Relaxed structures: P63/mmc Cr2AlC(0001) on R3m GeTe(11-20)

11 cells of Cr2AlC(0001) on 3 of GeTe(11-20), with [14-50] along [1-102]; the film is strained by +2.3% and +0.1% in the plane and −1.0% along its normal. The learned potential PET-MAD placed the film on the substrate, for up to three pairs of terminations. DFT then relaxed up to 6 Å on each side of the interface, with the rest of the substrate held and the rest of the film rigid, and the same atoms of each slab alone.

The strained slab of P63/mmc Cr2AlC(0001) alone (22 Al, 22 C and 44 Cr atoms), relaxed in r2SCAN+rVV10:
88
Lattice="4.6005 6.0019 0 -8.358 6.0019 0 0 0 24" pbc="T T F"
Cr 0.412 0.847 6.774
Cr -1.449 3.029 6.774
Cr 1.326 3.575 6.774
Cr -6.084 4.666 6.774
Cr -3.31 5.212 6.774
Cr -0.536 5.758 6.774
Cr 2.238 6.304 6.774
Cr -5.171 7.394 6.774
Cr -2.397 7.94 6.774
Cr 0.378 8.485 6.775
Cr -4.258 10.123 6.774
C -2.677 1.934 7.763
C 0.097 2.48 7.762
C -4.539 4.117 7.762
C -1.764 4.662 7.761
C 1.01 5.208 7.762
C 3.784 5.754 7.762
C -6.4 6.299 7.762
C -3.625 6.845 7.763
C -0.851 7.391 7.763
C -5.487 9.028 7.762
C -2.712 9.573 7.762
Cr -1.137 1.388 8.842
Cr -2.998 3.571 8.842
Cr -0.224 4.116 8.841
Cr 2.55 4.662 8.841
Cr -4.86 5.753 8.842
Cr -2.085 6.298 8.842
Cr 0.689 6.844 8.842
Cr -6.721 7.936 8.842
Cr -3.947 8.481 8.842
Cr -1.173 9.027 8.842
Cr -3.034 11.21 8.841
Al 0.419 0.829 10.919
Al -1.442 3.012 10.919
Al 1.332 3.558 10.919
Al -6.078 4.649 10.919
Al -3.304 5.194 10.919
Al -0.53 5.74 10.919
Al 2.245 6.285 10.919
Al -5.165 7.377 10.919
Al -2.391 7.922 10.919
Al 0.384 8.468 10.919
Al -4.252 10.105 10.919
Cr -1.133 1.385 12.987
Cr -2.994 3.568 12.987
Cr -0.22 4.114 12.987
Cr 2.555 4.659 12.987
Cr -4.855 5.75 12.987
Cr -2.081 6.296 12.987
Cr 0.693 6.842 12.987
Cr -6.716 7.933 12.987
Cr -3.942 8.479 12.987
Cr -1.168 9.024 12.987
Cr -3.029 11.207 12.987
C -2.678 1.934 14.057
C 0.096 2.48 14.057
C -4.539 4.117 14.057
C -1.765 4.662 14.057
C 1.01 5.208 14.057
C 3.784 5.754 14.057
C -6.4 6.299 14.057
C -3.626 6.845 14.057
C -0.852 7.391 14.057
C -5.487 9.027 14.057
C -2.713 9.573 14.057
Cr 0.41 0.847 15.102
Cr -1.451 3.029 15.102
Cr 1.324 3.575 15.102
Cr -6.086 4.666 15.102
Cr -3.312 5.212 15.102
Cr -0.538 5.757 15.102
Cr 2.237 6.303 15.102
Cr -5.173 7.394 15.102
Cr -2.399 7.94 15.102
Cr 0.375 8.486 15.102
Cr -4.26 10.123 15.102
Al -1.136 1.391 17.259
Al -2.997 3.573 17.259
Al -0.223 4.119 17.259
Al 2.551 4.665 17.259
Al -4.859 5.756 17.259
Al -2.084 6.301 17.259
Al 0.69 6.847 17.259
Al -6.72 7.938 17.259
Al -3.946 8.484 17.259
Al -1.171 9.03 17.259
Al -3.033 11.212 17.259

The interface (22 Al, 22 C, 44 Cr, 33 Ge and 33 Te atoms), relaxed in r2SCAN+rVV10:
154
Lattice="4.6005 6.0019 0 -8.358 6.0019 0 0 0 48" pbc="T T F"
Te -0.215 2.761 7.077
Te -4.253 8.762 7.077
Te 0.066 8.762 7.077
Ge -4.338 6.07 7.346
Ge -0.019 6.07 7.346
Ge 4.301 6.07 7.346
Ge -2.24 2.937 8.957
Ge 2.08 2.937 8.957
Ge -1.959 8.939 8.957
Te -6.555 5.783 9.15
Te -2.236 5.783 9.15
Te 2.084 5.783 9.15
Te -0.178 2.795 11.344
Te -4.216 8.796 11.344
Te 0.103 8.796 11.344
Ge -0.087 0.078 11.423
Ge -4.125 6.08 11.423
Ge 0.194 6.08 11.423
Ge -2.038 2.988 13.407
Ge 2.281 2.988 13.407
Te -6.506 5.795 13.407
Te -2.186 5.795 13.407
Te 2.133 5.795 13.407
Ge -1.757 8.99 13.407
Te -0.167 2.794 15.496
Ge -4.057 5.989 15.496
Ge 0.262 5.989 15.496
Ge 4.582 5.989 15.496
Te -4.206 8.796 15.496
Te 0.114 8.796 15.496
Ge -2.038 2.988 17.584
Ge 2.281 2.988 17.584
Te -6.506 5.795 17.584
Te -2.186 5.795 17.584
Te 2.133 5.795 17.584
Ge -1.757 8.99 17.584
Te -0.167 2.794 19.672
Ge -4.057 5.989 19.672
Ge 0.262 5.989 19.672
Ge 4.582 5.989 19.672
Te -4.206 8.796 19.672
Te 0.114 8.796 19.672
Ge -2.038 2.988 21.761
Ge 2.281 2.988 21.761
Te -6.506 5.795 21.761
Te -2.186 5.795 21.761
Te 2.133 5.795 21.761
Ge -1.757 8.99 21.761
Te -0.183 2.753 23.88
Ge 0.068 5.934 23.932
Te -4.21 8.777 23.893
Te 0.155 8.778 23.885
Ge -3.767 11.927 23.897
Ge -4.093 5.94 23.963
Ge -2.17 2.998 25.791
Ge -1.886 9.062 25.832
Ge 2.155 2.914 25.924
Te -2.084 5.742 25.873
Te 2.002 5.71 25.944
Te -6.45 5.774 25.93
Te -4.169 8.667 27.92
Te -0.052 2.584 28.221
Te -0.144 8.9 28.223
Ge -4.016 11.625 28.181
Ge -4.033 5.742 28.292
Ge 1.733 5.809 28.688
Al -0.639 3.831 30.544
Al -5.335 5.498 30.528
Al -2.561 5.934 30.467
Al 3.007 7.087 30.531
Al -4.401 8.172 30.543
Al -1.588 8.738 30.53
Al 1.144 1.627 30.562
Al -3.435 3.303 30.587
Al 2.14 4.309 30.604
Al 0.259 6.553 30.558
Al -3.47 10.948 30.584
Cr -1.889 2.715 32.534
Cr -0.983 5.433 32.527
Cr -5.625 7.084 32.542
Cr -2.842 7.603 32.493
Cr -0.06 8.164 32.538
Cr -1.921 10.354 32.529
Cr -0.034 0.542 32.568
Cr 0.877 3.258 32.556
Cr -3.759 4.899 32.558
Cr 1.804 5.978 32.573
Cr -4.688 9.806 32.55
C -0.351 2.17 33.617
C -4.984 3.799 33.601
C -2.213 4.348 33.6
C 0.564 4.893 33.607
C 3.345 5.438 33.619
C -6.846 5.989 33.61
C -4.072 6.532 33.596
C -1.297 7.072 33.583
C 1.479 7.62 33.603
C -5.93 8.713 33.608
C -3.146 9.249 33.586
Cr -1.614 8.705 34.647
Cr 1.2 1.624 34.672
Cr -3.44 3.252 34.66
Cr -0.67 3.806 34.658
Cr 2.113 4.34 34.667
Cr -5.306 5.439 34.658
Cr -2.525 5.988 34.651
Cr 0.24 6.529 34.659
Cr 3.02 7.082 34.669
Cr -4.377 8.162 34.652
Cr -3.467 10.885 34.66
Al -0.026 0.511 36.725
Al -1.887 2.693 36.725
Al 0.887 3.239 36.725
Al -3.749 4.876 36.725
Al -0.974 5.422 36.725
Al 1.8 5.967 36.725
Al -5.61 7.059 36.725
Al -2.836 7.604 36.725
Al -0.061 8.15 36.725
Al -4.697 9.787 36.725
Al -1.922 10.332 36.725
Cr 1.202 1.612 38.814
Cr -3.434 3.248 38.814
Cr -0.659 3.794 38.814
Cr 2.115 4.34 38.814
Cr -5.295 5.431 38.814
Cr -2.521 5.977 38.814
Cr 0.254 6.522 38.814
Cr 3.028 7.068 38.814
Cr -4.382 8.159 38.814
Cr -1.607 8.705 38.814
Cr -3.469 10.887 38.814
C -0.347 2.16 39.898
C -4.982 3.797 39.898
C -2.208 4.342 39.898
C 0.566 4.888 39.898
C 3.341 5.434 39.898
C -6.844 5.979 39.898
C -4.069 6.525 39.898
C -1.295 7.071 39.898
C 1.479 7.616 39.898
C -5.93 8.707 39.898
C -3.156 9.253 39.898
Cr -0.032 0.527 40.886
Cr -1.894 2.709 40.886
Cr 0.881 3.255 40.886
Cr -3.755 4.892 40.886
Cr -0.98 5.438 40.886
Cr 1.794 5.983 40.886
Cr -5.616 7.074 40.886
Cr -2.842 7.62 40.886
Cr -0.067 8.166 40.886
Cr -4.703 9.803 40.886
Cr -1.929 10.348 40.886

The strained slab of P63/mmc Cr2AlC(0001) alone (22 Al, 22 C and 44 Cr atoms), relaxed in r2SCAN+rVV10:
88
Lattice="4.6005 6.0019 0 -8.358 6.0019 0 0 0 24" pbc="T T F"
Al -3.361 3.152 6.856
Al -0.593 3.702 6.854
Al 2.178 4.244 6.854
Al -5.228 5.33 6.859
Al -2.452 5.877 6.857
Al 0.323 6.426 6.856
Al 3.1 6.967 6.858
Al -7.085 7.514 6.858
Al -4.316 8.057 6.856
Al -1.546 8.601 6.856
Al -3.402 10.787 6.855
Cr 0.049 0.416 8.916
Cr -1.812 2.599 8.914
Cr 0.961 3.144 8.914
Cr -3.674 4.782 8.916
Cr -0.901 5.328 8.916
Cr 1.874 5.873 8.915
Cr -5.535 6.964 8.917
Cr -2.763 7.509 8.917
Cr 0.013 8.057 8.913
Cr -4.623 9.692 8.914
Cr -1.849 10.238 8.915
C -0.269 2.051 9.974
C -4.904 3.689 9.974
C -2.13 4.234 9.975
C 0.644 4.78 9.974
C 3.418 5.325 9.974
C -6.766 5.87 9.976
C -3.991 6.417 9.977
C -1.217 6.963 9.975
C 1.557 7.508 9.973
C -5.853 8.6 9.974
C -3.079 9.145 9.975
Cr -3.361 3.143 11.032
Cr -0.586 3.689 11.033
Cr 2.188 4.235 11.032
Cr -5.222 5.325 11.034
Cr -2.448 5.871 11.034
Cr 0.327 6.418 11.032
Cr 3.101 6.963 11.033
Cr -7.084 7.509 11.034
Cr -4.31 8.055 11.034
Cr -1.534 8.6 11.033
Cr -3.396 10.782 11.033
Al 0.051 0.401 13.1
Al -1.81 2.583 13.1
Al 0.965 3.129 13.1
Al -3.671 4.766 13.1
Al -0.897 5.311 13.1
Al 1.878 5.857 13.1
Al -5.532 6.948 13.1
Al -2.758 7.494 13.1
Al 0.016 8.039 13.1
Al -4.619 9.676 13.1
Al -1.845 10.222 13.1
Cr -3.356 3.138 15.189
Cr -0.582 3.684 15.189
Cr 2.192 4.229 15.189
Cr -5.217 5.321 15.189
Cr -2.443 5.866 15.189
Cr 0.331 6.412 15.189
Cr 3.106 6.957 15.189
Cr -7.079 7.503 15.189
Cr -4.304 8.049 15.189
Cr -1.53 8.594 15.189
Cr -3.391 10.777 15.189
C -0.269 2.05 16.273
C -4.905 3.686 16.273
C -2.13 4.232 16.273
C 0.644 4.778 16.273
C 3.418 5.323 16.273
C -6.766 5.869 16.273
C -3.992 6.415 16.273
C -1.217 6.96 16.273
C 1.557 7.506 16.273
C -5.853 8.597 16.273
C -3.079 9.143 16.273
Cr 0.045 0.416 17.261
Cr -1.816 2.599 17.261
Cr 0.958 3.145 17.261
Cr -3.677 4.782 17.261
Cr -0.903 5.327 17.261
Cr 1.871 5.873 17.261
Cr -5.538 6.964 17.261
Cr -2.764 7.51 17.261
Cr 0.01 8.055 17.261
Cr -4.625 9.692 17.261
Cr -1.851 10.238 17.261
